Relaxed structures: Fd-3m Co3O4(100) on Cmc21 SrBi2Ta2O9(100)

1 cell of Co3O4(100) on 1 of SrBi2Ta2O9(100), with [01-1] along [001]; the film is strained by −2.5% and −2.7% in the plane and +2.9% along its normal. The learned potential PET-MAD placed the film on the substrate, for up to three pairs of terminations. DFT then relaxed up to 6 Å on each side of the interface, with the rest of the substrate held and the rest of the film rigid, and the same atoms of each slab alone.

The strained slab of Fd-3m Co3O4(100) alone (33 Co and 44 O atoms), relaxed in r2SCAN+rVV10:
77
Lattice="5.518 0 0 0 5.5331 0 0 0 36" pbc="T T F"
O 2.364 1.91 6.601
Co 0.851 2.725 6.915
O 4.861 3.628 6.907
Co 3.815 1.985 7.54
O 0.886 0.136 8.53
O 0.955 3.193 8.702
Co 5.023 4.43 8.698
O 3.692 0.287 8.788
Co 2.262 4.522 8.777
O 3.628 3.204 8.984
Co 0.913 1.576 9.736
O 4.946 4.544 10.631
O 2.419 4.539 10.675
Co 3.683 0.386 10.773
Co 3.672 3.136 10.825
O 2.402 1.75 10.948
O 4.95 1.757 10.943
Co 0.904 4.512 11.821
O 3.682 0.507 12.735
O 3.682 2.989 12.735
Co 2.303 1.748 12.841
Co 5.062 1.748 12.841
O 0.923 0.507 12.947
O 0.923 2.989 12.947
Co 3.682 4.515 13.873
O 2.161 1.748 14.798
O 5.204 1.748 14.798
Co 0.923 0.365 14.905
Co 0.923 3.131 14.905
O 2.161 4.515 15.011
O 5.204 4.515 15.011
Co 3.682 1.748 15.936
O 0.923 0.222 16.862
O 0.923 3.274 16.862
Co 2.303 4.515 16.968
Co 5.062 4.515 16.968
O 3.682 0.222 17.075
O 3.682 3.274 17.075
Co 0.923 1.748 18
O 2.445 4.515 18.925
O 4.92 4.515 18.925
Co 3.682 0.365 19.032
Co 3.682 3.131 19.032
O 2.445 1.748 19.138
O 4.92 1.748 19.138
Co 0.923 4.515 20.064
O 3.682 0.507 20.989
O 3.682 2.989 20.989
Co 2.303 1.748 21.095
Co 5.062 1.748 21.095
O 0.923 0.507 21.202
O 0.923 2.989 21.202
Co 3.682 4.515 22.127
O 2.161 1.748 23.053
O 5.204 1.748 23.053
Co 0.923 0.365 23.159
Co 0.923 3.131 23.159
O 2.161 4.515 23.265
O 5.204 4.515 23.265
Co 3.682 1.748 24.191
O 0.923 0.222 25.116
O 0.923 3.274 25.116
Co 2.303 4.515 25.222
Co 5.062 4.515 25.222
O 3.682 0.222 25.329
O 3.682 3.274 25.329
Co 0.923 1.748 26.254
O 2.445 4.515 27.18
O 4.92 4.515 27.18
Co 3.682 0.365 27.286
Co 3.682 3.131 27.286
O 2.445 1.748 27.392
O 4.92 1.748 27.392
Co 0.923 4.515 28.318
O 3.682 2.989 29.243
Co 2.303 1.748 29.35
O 0.923 0.507 29.456
